Relaxed structures: Fm-3m NaCl(100) on I-42d CaGeN2(001)

2 cells of NaCl(100) on 1 of CaGeN2(001), with [010] along [010]; the film is strained by −2.1% and −2.1% in the plane and +1.0% along its normal. The learned potential PET-MAD placed the film on the substrate, for up to three pairs of terminations. DFT then relaxed up to 6 Å on each side of the interface, with the rest of the substrate held and the rest of the film rigid, and the same atoms of each slab alone.

The interface (11 Ca, 14 Cl, 11 Ge, 22 N and 14 Na atoms), relaxed in r2SCAN+rVV10:
72
Lattice="5.4352 0 0 0 5.4352 0 0 0 51.2" pbc="T T F"
N 0.778 1.96 6.514
Ca 2.791 2.735 6.899
Ge 0.262 0.447 7.188
N 1.355 4.582 7.899
N 4.088 0.88 7.99
Ca 0.104 2.784 8.835
Ge 2.734 5.411 8.858
N 3.634 4.009 9.677
N 1.813 1.285 9.814
Ca 5.413 0.003 10.638
Ge 2.728 2.687 10.632
N 1.351 3.634 11.481
N 4.066 1.784 11.554
Ca 2.718 0 12.398
Ge 0 2.718 12.398
N 0.928 1.359 13.281
N 4.507 4.076 13.281
Ge 0 0 14.165
Ca 2.718 2.718 14.165
N 4.076 0.928 15.048
N 1.359 4.507 15.048
Ge 2.718 0 15.931
Ca 0 2.718 15.931
N 1.789 1.359 16.815
N 3.646 4.076 16.815
Ca 0 0 17.698
Ge 2.718 2.718 17.698
N 4.076 1.789 18.582
N 1.359 3.646 18.582
Ca 2.718 0 19.465
Ge 0 2.718 19.465
N 4.499 4.078 20.311
N 0.916 1.364 20.373
Ca 2.706 2.742 21.22
Ge 5.396 5.427 21.225
N 3.985 0.909 22.009
N 1.28 4.527 22.187
Ge 2.686 0.002 22.996
Ca 0.057 2.606 23.005
N 1.865 1.397 23.93
N 3.583 4.1 23.89
Ge 3.161 2.478 24.651
Ca 0.027 5.338 24.94
N 4.706 1.948 25.246
Na 5.058 2.273 27.548
Cl 5.249 4.973 27.717
Cl 2.335 2.345 27.851
Na 2.535 5.064 27.967
Na 2.394 2.315 30.627
Cl 5.113 2.294 30.576
Na 5.162 5.011 30.634
Cl 2.441 5.031 30.654
Cl 2.417 2.303 33.432
Na 5.135 2.303 33.432
Na 2.417 5.021 33.432
Cl 5.135 5.021 33.432
Na 2.417 2.303 36.236
Cl 5.135 2.303 36.236
Cl 2.417 5.021 36.236
Na 5.135 5.021 36.236
Cl 2.417 2.303 39.041
Na 5.135 2.303 39.041
Na 2.417 5.021 39.041
Cl 5.135 5.021 39.041
Cl 5.141 2.305 41.831
Cl 2.423 5.023 41.831
Na 2.429 2.31 41.862
Na 5.146 5.027 41.862
Na 5.14 2.306 44.59
Na 2.422 5.024 44.59
Cl 2.422 2.304 44.705
Cl 5.14 5.022 44.705

The strained slab of Fm-3m NaCl(100) alone (14 Cl and 14 Na atoms), relaxed in r2SCAN+rVV10:
28
Lattice="5.4352 0 0 0 5.4352 0 0 0 30.24" pbc="T T F"
Cl 2.41 2.305 6.656
Cl 5.127 5.022 6.659
Na 5.127 2.304 6.775
Na 2.41 5.022 6.772
Na 2.407 2.303 9.481
Cl 5.125 2.302 9.524
Cl 2.407 5.021 9.522
Na 5.125 5.019 9.488
Cl 2.401 2.299 12.311
Na 5.118 2.299 12.311
Na 2.401 5.016 12.311
Cl 5.118 5.016 12.311
Na 2.401 2.299 15.116
Cl 5.118 2.299 15.116
Cl 2.401 5.016 15.116
Na 5.118 5.016 15.116
Cl 2.401 2.299 17.92
Na 5.118 2.299 17.92
Na 2.401 5.016 17.92
Cl 5.118 5.016 17.92
Na 2.412 2.305 20.741
Cl 5.124 2.301 20.711
Cl 2.407 5.018 20.711
Na 5.13 5.023 20.741
Na 5.124 2.301 23.47
Na 2.406 5.019 23.47
Cl 2.406 2.3 23.584
Cl 5.124 5.018 23.584
